Relaxed structures from a DFT study of interstitial Na at the I1 stacking fault on (0001) in AlN (P63mc)

They can include metastable forms and reference structures, such as a clean host or a free molecule. Learned potentials proposed many of the starting structures, and made any amorphous part.

A guest at one site (Al132N132Na, charge +1), relaxed in r2SCAN:
265
Lattice="9.3213 -5.3817 0 0 10.7633 0 -1.5536 0.8969 27.4203" pbc="T T T"
N 4.66 -2.69 1.884
N 7.768 -2.69 1.885
N 0.001 0.001 1.885
N 3.107 0.002 1.885
N 6.213 0.001 1.884
N 1.555 2.691 1.885
N 4.66 2.691 1.885
N 7.767 2.691 1.884
N 0 5.382 1.885
N 3.107 5.381 1.885
N 6.214 5.382 1.885
N 1.554 8.073 1.885
Al 7.768 -4.485 2.467
Al 3.107 -1.792 2.468
Al 6.214 -1.793 2.467
Al 1.554 0.898 2.471
Al 4.66 0.898 2.47
Al 7.767 0.897 2.467
Al 0.001 3.587 2.468
Al 3.107 3.587 2.471
Al 6.213 3.587 2.468
Al 1.554 6.279 2.467
Al 4.66 6.279 2.467
Al 0 8.97 2.467
N 7.768 -4.485 4.367
N 3.107 -1.79 4.368
N 6.215 -1.792 4.367
N 1.554 0.898 4.373
N 4.66 0.898 4.373
N 7.767 0.896 4.367
N 0.003 3.586 4.368
N 3.107 3.587 4.373
N 6.211 3.586 4.368
N 1.555 6.279 4.367
N 4.659 6.279 4.367
N -0.001 8.971 4.367
Al 4.66 -2.689 4.944
Al 7.769 -2.691 4.944
Al 0 0 4.95
Al 6.214 0 4.95
Al 7.766 2.691 4.944
Al 0.001 5.381 4.944
Al 3.107 5.382 4.95
Al 6.213 5.381 4.944
Al 1.554 8.074 4.944
Al 3.107 0.001 4.955
Al 1.554 2.691 4.955
Al 4.66 2.691 4.955
N 4.66 -2.688 6.844
N 7.77 -2.691 6.844
N 7.765 2.691 6.844
N 0.002 5.38 6.844
N 6.212 5.38 6.844
N 1.554 8.075 6.844
N -0.001 0 6.856
N 3.107 0.003 6.863
N 6.215 0 6.856
N 1.556 2.69 6.863
N 4.659 2.69 6.863
N 3.107 5.383 6.856
Al 6.216 -1.8 7.42
Al 1.55 0.896 7.437
Al 4.664 0.896 7.437
Al 7.774 0.899 7.42
Al -0.002 3.59 7.429
Al 3.107 3.592 7.437
Al 6.217 3.59 7.429
Al 1.549 6.284 7.42
Al 4.665 6.284 7.42
Al 7.761 6.28 7.42
Al -0.002 8.964 7.42
Al 3.107 8.967 7.429
N 6.222 -1.806 9.322
N 7.783 0.897 9.322
N -0.002 3.59 9.333
N 6.217 3.59 9.333
N 1.547 6.292 9.322
N 4.668 6.292 9.322
N 7.753 6.279 9.322
N -0.008 8.957 9.322
N 3.107 8.967 9.333
N 1.541 0.89 9.356
N 4.673 0.89 9.356
N 3.107 3.603 9.356
Al 4.666 -2.683 9.914
Al 7.772 -2.699 9.914
Al 3.107 -0.008 9.91
Al 6.251 -0.021 9.873
Al 1.546 2.696 9.91
Al 4.668 2.696 9.91
Al 7.764 2.683 9.914
Al 0.009 5.383 9.914
Al 3.107 5.424 9.873
Al 6.205 5.383 9.914
Al 1.548 8.08 9.914
Al -0.036 10.743 9.873
N 4.673 -2.662 11.823
N 7.787 -2.716 11.823
N 6.322 -0.062 11.781
N 3.107 0.005 11.819
N 1.557 2.689 11.819
N 4.657 2.689 11.819
N 7.749 2.666 11.823
N 0.031 5.378 11.823
N 6.183 5.378 11.823
N 3.107 5.507 11.781
N 1.541 8.102 11.823
N -0.108 10.701 11.781
Al 1.374 0.794 12.31
Al 4.84 0.794 12.31
Al 3.107 3.796 12.31
Al 3.107 -1.79 12.425
Al 6.247 -1.828 12.425
Al 7.814 0.886 12.425
Al 0.003 3.586 12.425
Al 6.211 3.586 12.425
Al 1.54 6.325 12.425
Al 4.674 6.325 12.425
Al 7.721 6.268 12.425
Al -0.033 8.935 12.425
Na 3.107 1.794 13.083
N 3.107 -1.791 14.336
N 6.22 -1.795 14.332
N 1.553 0.897 14.337
N 4.662 0.897 14.337
N 7.772 0.894 14.332
N 0.003 3.587 14.336
N 3.107 3.589 14.337
N 6.212 3.587 14.336
N 1.555 6.284 14.332
N 4.659 6.284 14.332
N 7.764 6.275 14.332
N -0.005 8.968 14.332
Al 6.214 -3.587 14.953
Al 4.665 -0.901 14.952
Al 7.772 -0.899 14.952
Al -0.006 1.792 14.952
Al 6.22 1.792 14.952
Al 1.552 4.491 14.952
Al 4.662 4.491 14.952
Al 7.764 4.483 14.952
Al 0 7.176 14.953
Al 3.107 7.181 14.952
Al 1.549 9.863 14.952
Al 3.107 1.794 15.196
N 6.214 -3.587 16.844
N 1.553 -0.893 16.849
N 4.661 -0.893 16.849
N 7.769 -0.897 16.845
N 0.003 1.792 16.849
N 6.211 1.792 16.849
N 1.557 4.484 16.849
N 4.658 4.484 16.849
N 7.767 4.484 16.845
N 0 7.176 16.844
N 3.107 7.177 16.845
N 3.107 1.794 16.987
Al 3.107 -1.794 17.453
Al 6.217 -1.795 17.45
Al 1.524 0.88 17.5
Al 4.69 0.88 17.5
Al 7.771 0.896 17.45
Al 0 3.588 17.453
Al 3.107 3.622 17.5
Al 6.215 3.588 17.453
Al 1.553 6.282 17.45
Al 4.661 6.282 17.45
Al 7.765 6.278 17.45
Al -0.002 8.968 17.45
N 7.767 -4.484 19.342
N 3.107 -1.793 19.346
N 6.215 -1.794 19.342
N 7.769 0.897 19.342
N 0.001 3.588 19.345
N 6.214 3.588 19.346
N 1.553 6.28 19.342
N 4.661 6.28 19.342
N 0 8.969 19.342
N 1.545 0.892 19.373
N 4.669 0.892 19.373
N 3.107 3.598 19.373
Al 6.214 -3.587 19.945
Al 7.767 -0.896 19.945
Al 7.768 4.485 19.945
Al 0 7.176 19.945
Al 3.107 7.175 19.945
Al 4.662 -0.904 19.957
Al -0.007 1.797 19.957
Al 3.107 1.794 19.955
Al 6.222 1.797 19.957
Al 1.548 4.49 19.957
Al 4.666 4.49 19.957
Al 1.552 9.859 19.957
N 6.214 -3.587 21.837
N 4.661 -0.9 21.845
N 7.767 -0.896 21.837
N -0.003 1.796 21.845
N 3.107 1.794 21.844
N 6.217 1.796 21.845
N 1.551 4.487 21.845
N 4.664 4.487 21.845
N 7.769 4.486 21.838
N 0 7.176 21.837
N 3.107 7.175 21.838
N 1.554 9.863 21.845
Al 6.216 -1.795 22.438
Al 1.553 0.897 22.437
Al 4.662 0.897 22.437
Al 7.769 0.897 22.438
Al -0.002 3.589 22.44
Al 3.107 3.589 22.437
Al 6.216 3.589 22.44
Al 1.553 6.281 22.438
Al 4.661 6.281 22.438
Al 7.766 6.278 22.438
Al -0.001 8.969 22.438
Al 3.107 8.967 22.44
N 7.767 -4.485 24.331
N 3.107 -1.794 24.332
N 6.215 -1.794 24.331
N 1.553 0.897 24.33
N 4.661 0.897 24.331
N 7.769 0.897 24.331
N -0.001 3.589 24.332
N 3.107 3.589 24.33
N 6.215 3.589 24.332
N 1.554 6.28 24.331
N 4.661 6.28 24.331
N -0.001 8.969 24.331
Al 6.214 -3.587 24.924
Al 1.553 -0.897 24.923
Al 4.661 -0.897 24.923
Al 7.768 -0.897 24.925
Al 0 1.794 24.923
Al 3.107 1.794 24.922
Al 6.215 1.794 24.923
Al 1.554 4.485 24.923
Al 4.661 4.485 24.923
Al 7.768 4.485 24.925
Al 0 7.176 24.924
Al 3.107 7.176 24.925
N 6.214 -3.587 26.819
N 1.553 -0.896 26.819
N 4.661 -0.897 26.819
N 7.768 -0.897 26.82
N 0 1.794 26.818
N 3.107 1.794 26.817
N 6.214 1.794 26.819
N 1.554 4.485 26.818
N 4.66 4.485 26.819
N 7.768 4.485 26.82
N 0 7.176 26.819
N 3.107 7.176 26.82
Al 3.107 -1.793 27.406
Al 6.214 -1.793 27.407
Al -1.553 0.898 27.407
Al 1.554 0.898 27.406
Al 4.66 0.898 27.406
Al 0.001 3.588 27.407
Al 3.107 3.588 27.406
Al 6.214 3.588 27.406
Al -1.554 6.279 27.407
Al 1.554 6.278 27.407
Al 4.661 6.279 27.407
Al 0 8.97 27.407

A guest at one site (Al132N132Na, charge +1), relaxed in r2SCAN:
265
Lattice="9.3213 -5.3817 0 0 10.7633 0 -1.5536 0.8969 27.4203" pbc="T T T"
N 4.655 -2.684 1.882
N 7.767 -2.686 1.888
N 0 0.007 1.889
N 3.102 0.007 1.889
N 6.209 0.007 1.882
N 1.551 2.693 1.891
N 4.656 2.695 1.888
N 7.768 2.698 1.882
N -0.003 5.384 1.885
N 3.105 5.384 1.884
N 6.214 5.389 1.883
N 1.551 8.081 1.887
Al 7.767 -4.48 2.461
Al 3.105 -1.786 2.462
Al 6.21 -1.787 2.452
Al 1.551 0.903 2.47
Al 4.656 0.901 2.462
Al 7.765 0.904 2.452
Al -0.001 3.593 2.463
Al 3.103 3.593 2.464
Al 6.213 3.594 2.452
Al 1.551 6.285 2.452
Al 4.658 6.285 2.452
Al -0.003 8.977 2.461
N 7.768 -4.477 4.369
N 3.105 -1.779 4.369
N 6.211 -1.783 4.352
N 1.551 0.908 4.384
N 4.655 0.905 4.369
N 7.764 0.909 4.352
N 0.001 3.598 4.374
N 3.101 3.598 4.374
N 6.212 3.599 4.351
N 1.551 6.292 4.352
N 4.659 6.291 4.352
N -0.003 8.984 4.369
Al 4.662 -2.681 4.928
Al 7.759 -2.678 4.925
Al -0.003 0.011 4.948
Al 3.105 0.011 4.949
Al 6.217 0.008 4.927
Al 4.665 2.704 4.925
Al 7.761 2.701 4.928
Al -0.003 5.402 4.925
Al 3.105 5.402 4.925
Al 6.207 5.39 4.926
Al 1.551 8.082 4.928
Al 1.551 2.701 4.951
N 4.664 -2.677 6.829
N 7.752 -2.672 6.825
N 6.219 0.012 6.828
N 4.672 2.71 6.825
N 7.76 2.705 6.829
N -0.004 5.411 6.826
N 3.106 5.411 6.826
N 6.204 5.394 6.827
N 1.551 8.084 6.83
N -0.002 0.017 6.877
N 3.104 0.017 6.878
N 1.551 2.703 6.888
Al 7.739 -4.458 7.392
Al 6.204 -1.773 7.418
Al 1.551 0.905 7.429
Al 4.684 0.923 7.392
Al 7.762 0.917 7.415
Al -0.034 3.625 7.381
Al 3.135 3.625 7.381
Al 6.219 3.609 7.417
Al 1.551 6.294 7.412
Al 4.661 6.298 7.415
Al -0.006 8.96 7.398
Al 3.108 8.96 7.398
N 7.721 -4.449 9.29
N 6.198 -1.765 9.324
N 4.702 0.932 9.291
N 7.76 0.923 9.321
N -0.051 3.645 9.274
N 3.153 3.645 9.274
N 6.225 3.617 9.324
N 1.551 6.296 9.319
N 4.663 6.305 9.321
N -0.011 8.948 9.298
N 3.113 8.948 9.298
N 1.551 0.906 9.437
Al 1.551 2.866 9.734
Al 3.245 -0.056 9.807
Al -0.143 10.707 9.807
Al 4.668 -2.684 9.929
Al 7.745 -2.663 9.9
Al 6.232 0.021 9.927
Al 4.679 2.719 9.9
Al 7.756 2.698 9.929
Al -0.013 5.429 9.903
Al 3.115 5.429 9.903
Al 6.192 5.403 9.927
Al 1.551 8.083 9.919
Al 1.551 0.902 11.375
N 1.551 2.797 11.606
N -0.02 0.029 11.742
N 3.122 0.029 11.742
N 4.647 -2.657 11.829
N 7.752 -2.669 11.802
N 6.205 0.028 11.83
N 4.671 2.713 11.802
N 7.777 2.724 11.829
N -0.01 5.429 11.806
N 3.112 5.429 11.806
N 6.218 5.409 11.83
N 1.551 8.104 11.818
Al 7.77 -4.453 12.44
Al 3.088 -1.76 12.443
Al 6.199 -1.771 12.435
Al 4.653 0.928 12.44
Al 7.759 0.93 12.434
Al 6.224 3.611 12.435
Al -0.05 3.652 12.352
Al 3.152 3.652 12.352
Al 1.551 6.308 12.429
Al 4.664 6.312 12.434
Al 0.014 9.003 12.443
Na 1.551 1.941 13.446
N 6.213 -1.81 14.342
N 7.775 0.878 14.334
N 0.019 3.514 14.307
N 3.083 3.514 14.307
N 6.21 3.572 14.342
N 1.551 6.26 14.336
N 4.648 6.26 14.334
N 0.005 8.972 14.347
N 3.097 8.972 14.347
N 4.656 0.883 14.355
N 7.767 6.265 14.355
Al 4.658 -0.915 14.981
Al 7.777 -0.921 14.953
Al 6.227 1.774 14.969
Al 1.551 4.467 14.972
Al 4.646 4.461 14.953
Al 7.765 4.467 14.981
Al -0.001 7.166 14.964
Al 3.103 7.166 14.964
Al 6.196 7.156 14.969
N 1.551 0.869 15.12
Al 1.551 9.812 15.091
Al -0.105 1.758 15.196
Al 3.207 1.758 15.196
N 7.766 -0.912 16.847
N 4.657 4.47 16.847
N 4.659 -0.915 16.874
N 6.228 1.772 16.86
N 1.551 4.457 16.863
N 7.764 4.466 16.874
N -0.008 7.142 16.855
N 3.11 7.142 16.855
N 6.195 7.154 16.86
N -0.105 1.82 17.028
N 3.207 1.82 17.028
N 1.551 9.727 16.977
Al 1.551 0.857 17.309
Al 6.218 -1.817 17.468
Al 4.708 0.865 17.537
Al 7.77 0.874 17.467
Al -0.016 3.601 17.526
Al 3.118 3.601 17.526
Al 6.206 3.564 17.468
Al 7.715 6.247 17.537
Al 1.551 6.263 17.466
Al 4.653 6.256 17.467
Al -0.02 8.92 17.512
Al 3.121 8.92 17.512
N 1.551 0.876 19.311
N 6.22 -1.815 19.363
N 4.683 0.865 19.408
N 7.766 0.878 19.363
N -0.001 3.596 19.4
N 3.103 3.596 19.4
N 6.203 3.566 19.363
N 7.74 6.247 19.408
N 1.551 6.268 19.361
N 4.657 6.26 19.363
N -0.024 8.94 19.394
N 3.126 8.94 19.394
Al 0.009 1.769 19.928
Al 3.093 1.769 19.928
Al 1.551 9.86 19.929
Al 4.669 -0.924 19.985
Al 7.761 -0.909 19.979
Al 6.221 1.779 19.98
Al 1.551 4.482 19.987
Al 4.662 4.472 19.98
Al 7.754 4.458 19.985
Al -0.004 7.153 19.974
Al 3.106 7.153 19.974
Al 6.202 7.161 19.98
N -0.001 1.781 21.84
N 3.103 1.781 21.841
N 1.551 9.854 21.841
N 4.662 -0.913 21.872
N 7.76 -0.907 21.868
N 6.218 1.786 21.869
N 1.551 4.478 21.872
N 4.663 4.475 21.869
N 7.761 4.469 21.872
N -0.002 7.157 21.865
N 3.104 7.158 21.866
N 6.205 7.167 21.869
Al 1.551 0.885 22.43
Al 4.655 0.888 22.44
Al -0.003 3.571 22.441
Al 3.105 3.571 22.441
Al 7.769 6.27 22.439
Al 0.002 8.959 22.441
Al 3.1 8.959 22.441
Al 6.211 -1.805 22.461
Al 7.766 0.886 22.459
Al 6.212 3.577 22.462
Al 1.551 6.267 22.46
Al 4.657 6.267 22.459
N 1.551 0.891 24.334
N 4.657 0.892 24.34
N -0.003 3.58 24.341
N 3.105 3.58 24.341
N 7.766 6.274 24.339
N -0.001 8.963 24.341
N 3.103 8.963 24.341
N 6.212 -1.8 24.353
N 7.766 0.89 24.352
N 6.211 3.582 24.354
N 1.551 6.273 24.352
N 4.658 6.272 24.352
Al 4.656 -0.902 24.925
Al 7.768 -0.904 24.93
Al -0.001 1.787 24.923
Al 3.102 1.787 24.923
Al 6.21 1.787 24.929
Al 1.551 4.476 24.925
Al 4.655 4.478 24.93
Al 7.768 4.481 24.924
Al -0.002 7.173 24.93
Al 3.104 7.172 24.93
Al 6.214 7.169 24.929
Al 1.551 9.863 24.922
N 1.55 -0.895 26.823
N 4.658 -0.897 26.826
N 7.767 -0.899 26.829
N -0.002 1.793 26.824
N 3.102 1.793 26.824
N 6.211 1.792 26.828
N 1.55 4.482 26.825
N 4.656 4.483 26.829
N 7.767 4.486 26.825
N -0.003 7.177 26.829
N 3.104 7.176 26.828
N 6.214 7.174 26.828
Al 7.768 -4.484 27.406
Al 3.103 -1.792 27.402
Al 6.212 -1.794 27.404
Al 1.55 0.898 27.405
Al 4.656 0.898 27.402
Al 7.765 0.896 27.404
Al -0.002 3.586 27.407
Al 3.102 3.586 27.405
Al 6.213 3.589 27.401
Al 1.551 6.277 27.402
Al 4.659 6.279 27.403
Al -0.002 8.972 27.404
